Relaxed structures: Im-3m Na(100) on P63/mmc WB2(10-12)

5 cells of Na(100) on 2 of WB2(10-12), with [01-1] along [1-210]; the film is strained by +1.6% and +0.5% in the plane and −0.9% along its normal. The learned potential PET-MAD placed the film on the substrate, for up to three pairs of terminations. DFT then relaxed up to 6 Å on each side of the interface, with the rest of the substrate held and the rest of the film rigid, and the same atoms of each slab alone.

The interface (B80Na30W40), relaxed in r2SCAN+rVV10:
150
Lattice="-6.0117 0 0 -3.0059 -14.8714 0 0 0 36" pbc="T T F"
W -6.013 -2.319 6.51
W -3.007 -2.319 6.51
B -4.509 -0.667 6.547
B -1.503 -0.667 6.547
B -6.011 -0.102 6.978
B -3.006 -0.102 6.978
B -7.515 -11.24 7.134
B -4.509 -11.24 7.134
W -6.01 -9.555 7.298
W -3.004 -9.555 7.298
B -7.513 -7.832 7.309
B -4.508 -7.832 7.309
B -6.012 -4.382 7.372
B -3.006 -4.382 7.372
B -4.51 -3.639 7.586
B -1.504 -3.639 7.586
W -7.512 -13.438 7.734
W -4.506 -13.438 7.734
B -6.011 -11.712 7.775
B -3.005 -11.712 7.775
B -6.011 -7.417 7.998
B -3.005 -7.417 7.998
W -4.506 -5.714 8.467
W -1.5 -5.714 8.467
W -4.51 -1.538 8.767
W -1.504 -1.538 8.767
B -6.012 -14.668 8.979
B -3.006 -14.668 8.979
B -6.013 -10.446 9.351
B -3.007 -10.446 9.351
W -7.515 -8.683 9.571
W -4.509 -8.683 9.571
B -4.509 -3.612 9.555
B -1.503 -3.612 9.555
B -7.515 -14.349 9.804
B -4.509 -14.349 9.804
B -6.011 -6.923 9.781
B -3.005 -6.923 9.781
W -6.012 -12.551 10.094
W -3.006 -12.551 10.094
B -6.013 -2.716 10.098
B -3.007 -2.716 10.098
B -7.516 -10.784 10.346
B -4.51 -10.784 10.346
B -4.508 -6.606 10.617
B -1.502 -6.606 10.617
W -6.011 -4.81 10.875
W -3.005 -4.81 10.875
W -6.012 -0.653 11.196
W -3.006 -0.653 11.196
B -7.515 -13.736 11.437
B -4.509 -13.736 11.437
B -7.515 -9.56 11.729
B -4.509 -9.56 11.729
W -6.012 -7.792 11.995
W -3.006 -7.792 11.995
B -6.012 -2.736 11.958
B -3.006 -2.736 11.958
B -6.012 -13.432 12.25
B -3.006 -13.432 12.25
B -4.509 -5.996 12.25
B -1.503 -5.996 12.25
W -7.515 -11.636 12.505
W -4.509 -11.636 12.505
B -4.509 -1.821 12.542
B -1.503 -1.821 12.542
B -6.012 -9.868 12.77
B -3.006 -9.868 12.77
B -6.011 -5.686 13.063
B -3.006 -5.686 13.063
W -4.508 -3.911 13.306
W -1.502 -3.91 13.304
W -7.517 -14.617 13.641
W -4.506 -14.617 13.64
B -6.012 -12.83 13.883
B -3.006 -12.83 13.888
B -6.015 -8.652 14.163
B -3.009 -8.653 14.165
W -4.513 -6.882 14.421
W -1.505 -6.884 14.417
B -4.508 -1.826 14.408
B -1.5 -1.827 14.408
B -7.518 -12.505 14.736
B -4.506 -12.506 14.735
B -6.013 -5.079 14.708
B -3.007 -5.082 14.71
W -6.013 -10.758 14.905
W -3.008 -10.759 14.914
B -6.009 -0.933 14.981
B -3.002 -0.932 14.973
B -7.515 -8.97 15.202
B -4.513 -8.971 15.199
B -4.513 -4.751 15.521
B -1.504 -4.747 15.517
W -3.004 -3.012 15.739
W -6.012 -3.01 15.755
W -6.012 -13.686 16.034
W -3.004 -13.682 16.069
B -7.518 -11.982 16.498
B -4.509 -11.978 16.493
B -7.515 -7.7 16.679
B -4.525 -7.697 16.672
W -6.027 -5.956 16.791
W -3.004 -5.954 16.794
B -6 -0.917 16.888
B -2.993 -0.913 16.883
B -3.008 -11.566 17.205
B -6.015 -11.53 17.152
W -7.514 -9.836 17.258
W -4.506 -9.833 17.257
B -4.485 -0.1 17.294
B -1.496 -0.099 17.318
B -3.026 -8.126 17.445
B -4.516 -4.357 17.423
B -1.5 -4.353 17.428
B -6.012 -8.116 17.519
B -6.01 -3.88 18.02
B -3.01 -3.87 17.957
W -4.488 -2.163 18.031
W -1.498 -2.158 18.038
Na -5.695 -13.197 19.073
Na -8.881 -14.583 19.463
Na -4.677 -6.282 19.474
Na -1.762 -7.592 19.577
Na -2.517 -11.282 19.967
Na -1.881 -4.495 20.189
Na -5.388 -9.549 20.34
Na -2.724 -0.94 20.713
Na -5.366 -2.893 21.029
Na -5.442 -12.284 22.801
Na -6.686 -6.936 22.759
Na -3.913 -5.723 22.836
Na -8.414 -14.684 23.09
Na -2.723 -9.547 23.065
Na -2.084 -2.895 23.531
Na -8.266 -12.003 25.65
Na -5.26 -9.029 25.65
Na -2.254 -6.054 25.65
Na -5.26 -3.08 25.65
Na -2.254 -0.106 25.65
Na -5.272 -12.018 27.712
Na -2.266 -9.043 27.712
Na -5.272 -6.069 27.712
Na -2.266 -3.095 27.712
Na -5.272 -0.121 27.712
Na -8.278 -12.014 29.783
Na -5.272 -9.04 29.783
Na -2.266 -6.065 29.783
Na -5.272 -3.091 29.783
Na -2.266 -0.117 29.783

The strained slab of Im-3m Na(100) alone (Na30), relaxed in r2SCAN+rVV10:
30
Lattice="-6.0117 0 0 -3.0059 -14.8714 0 0 0 24" pbc="T T F"
Na -5.27 -12.043 6.824
Na -2.264 -9.068 6.824
Na -5.27 -6.094 6.824
Na -2.264 -3.12 6.824
Na -5.27 -0.146 6.824
Na -8.279 -12.041 8.947
Na -5.273 -9.067 8.947
Na -2.267 -6.093 8.947
Na -5.273 -3.118 8.947
Na -2.267 -0.144 8.947
Na -5.273 -12.042 10.983
Na -2.267 -9.068 10.983
Na -5.273 -6.094 10.983
Na -2.267 -3.119 10.983
Na -5.273 -0.145 10.983
Na -8.277 -12.042 13.042
Na -5.271 -9.067 13.042
Na -2.265 -6.093 13.042
Na -5.271 -3.119 13.042
Na -2.265 -0.144 13.042
Na -5.283 -12.056 15.105
Na -2.277 -9.082 15.105
Na -5.283 -6.108 15.105
Na -2.277 -3.134 15.105
Na -5.283 -0.159 15.105
Na -8.289 -12.052 17.176
Na -5.283 -9.078 17.176
Na -2.277 -6.104 17.176
Na -5.283 -3.13 17.176
Na -2.277 -0.155 17.176
